Relaxed surfaces of WPtAg (P2/m)

Miller indices refer to the conventional cell with roughly a = 4.9 Å, b = 2.8 Å, c = 13.9 Å, beta = 90.3°. A slab's termination, or an adsorbate's site, needn't be the most stable one. Unless it was free, the lattice is the bulk crystal's, which may come from another functional.

A (001) slab (4 Ag, 4 Pt and 4 W atoms), relaxed in RPBE:
12
Lattice="2.8045 0 0 0 4.9996 0 0 0 26.4573" pbc="T T F"
Ag 1.402 1.651 7.394
Ag 0 4.167 7.424
W 0 0.768 9.905
Pt 1.402 3.293 9.876
W 0 4.168 12.044
Pt 1.402 1.647 12.102
W 0 0.831 14.413
Pt 1.402 3.353 14.356
Pt 1.402 1.707 16.581
W 0 4.232 16.553
Ag 0 0.833 19.034
Ag 1.402 3.348 19.063

A (001) slab with CO added as an adsorbate (8 Ag, 1 C, 1 O, 8 Pt and 8 W atoms), relaxed in RPBE with the first 16 atoms held:
26
Lattice="-5.609 0 0 -2.8045 -4.9996 0 0 0 26.4573" pbc="T T F"
Ag -7.011 -3.348 6.144
Ag -4.207 -3.348 6.144
Ag -5.609 -0.833 6.174
Ag -2.805 -0.833 6.174
Pt -4.207 -1.707 8.626
Pt -1.402 -1.707 8.626
W -5.609 -4.232 8.655
W -2.805 -4.232 8.655
W -5.609 -0.831 10.794
W -2.805 -0.831 10.794
Pt -7.011 -3.353 10.852
Pt -4.207 -3.353 10.852
Pt -4.207 -1.647 13.106
Pt -1.402 -1.647 13.106
W -5.609 -4.168 13.163
W -2.805 -4.168 13.163
Pt -7.012 -3.281 15.341
Pt -4.208 -3.3 15.321
W -5.619 -0.782 15.317
W -2.797 -0.782 15.316
Ag -5.604 -4.186 17.749
Ag -2.813 -4.186 17.749
Ag -4.209 -1.659 17.772
Ag -1.404 -1.665 17.881
C -1.413 -2.147 19.971
O -1.419 -2.208 21.121

A (001) slab with CO added as an adsorbate (8 Ag, 1 C, 1 O, 8 Pt and 8 W atoms), relaxed in RPBE with the first 16 atoms held:
26
Lattice="-5.609 0 0 -2.8045 -4.9996 0 0 0 26.4573" pbc="T T F"
Ag -7.011 -3.348 6.144
Ag -4.207 -3.348 6.144
Ag -5.609 -0.833 6.174
Ag -2.805 -0.833 6.174
Pt -4.207 -1.707 8.626
Pt -1.402 -1.707 8.626
W -5.609 -4.232 8.655
W -2.805 -4.232 8.655
W -5.609 -0.831 10.794
W -2.805 -0.831 10.794
Pt -7.011 -3.353 10.852
Pt -4.207 -3.353 10.852
Pt -4.207 -1.647 13.106
Pt -1.402 -1.647 13.106
W -5.609 -4.168 13.163
W -2.805 -4.168 13.163
Pt -7.022 -3.291 15.336
Pt -4.196 -3.29 15.336
W -5.61 -0.759 15.318
W -2.804 -0.768 15.293
Ag -5.611 -4.189 17.729
Ag -4.213 -1.666 17.772
Ag -1.4 -1.666 17.773
Ag -2.806 -4.202 17.854
C -2.794 -3.694 19.923
O -2.778 -3.606 21.071
